Relaxed crystal structures

Ti3O5 (C2/m), relaxed in r2SCAN:
{"group": "C2/m", "cell": {"a": 9.754, "b": 3.819, "c": 9.316, "beta": 91.27}, "sites": [["Ti", "4i", 0.0556, 0, 0.3602], ["Ti", "4i", 0.1307, 0, 0.0462], ["Ti", "4i", 0.2198, 0, 0.7354], ["O", "4i", 0.0429, 0, 0.8483], ["O", "4i", 0.1285, 0, 0.5569], ["O", "4i", 0.2416, 0, 0.2435], ["O", "4i", 0.3248, 0, 0.9456], ["O", "4i", 0.4127, 0, 0.6606]]}

ZrTi2O (Cmmm), relaxed in r2SCAN:
{"group": "Cmmm", "cell": {"a": 4.664, "b": 8.401, "c": 3.022}, "sites": [["Zr", "2a", 0, 0, 0], ["Ti", "4j", 0, 0.3293, 0.5], ["O", "2b", 0.5, 0, 0]]}

Ti3O (P-31c), relaxed in r2SCAN:
{"group": "P-31c", "cell": {"a": 5.133, "c": 9.467}, "sites": [["Ti", "12i", -0.0066, 0.3273, 0.6174], ["O", "2a", 0, 0, 0.25], ["O", "2c", "1/3", "2/3", 0.25]]}

Ti3O4F (C2/m), relaxed in r2SCAN:
{"group": "C2/m", "cell": {"a": 10.009, "b": 3.862, "c": 9.319, "beta": 89.61}, "sites": [["Ti", "4i", 0.0501, 0, 0.3545], ["Ti", "4i", 0.1168, 0, 0.0533], ["Ti", "4i", 0.2206, 0, 0.7172], ["O", "4i", 0.0574, 0, 0.8413], ["O", "4i", 0.1319, 0, 0.5497], ["O", "4i", 0.2329, 0, 0.2402], ["F", "4i", 0.319, 0, 0.9493], ["O", "4i", 0.4164, 0, 0.6633]]}

Ti2NbO5 (C2/m), relaxed in r2SCAN:
{"group": "C2/m", "cell": {"a": 9.853, "b": 3.835, "c": 9.608, "beta": 91.88}, "sites": [["Ti", "4i", 0.0494, 0, 0.368], ["Nb", "4i", 0.1192, 0, 0.0468], ["Ti", "4i", 0.2248, 0, 0.7226], ["O", "4i", 0.057, 0, 0.8353], ["O", "4i", 0.1362, 0, 0.5522], ["O", "4i", 0.2294, 0, 0.2511], ["O", "4i", 0.3169, 0, 0.9419], ["O", "4i", 0.4179, 0, 0.6578]]}
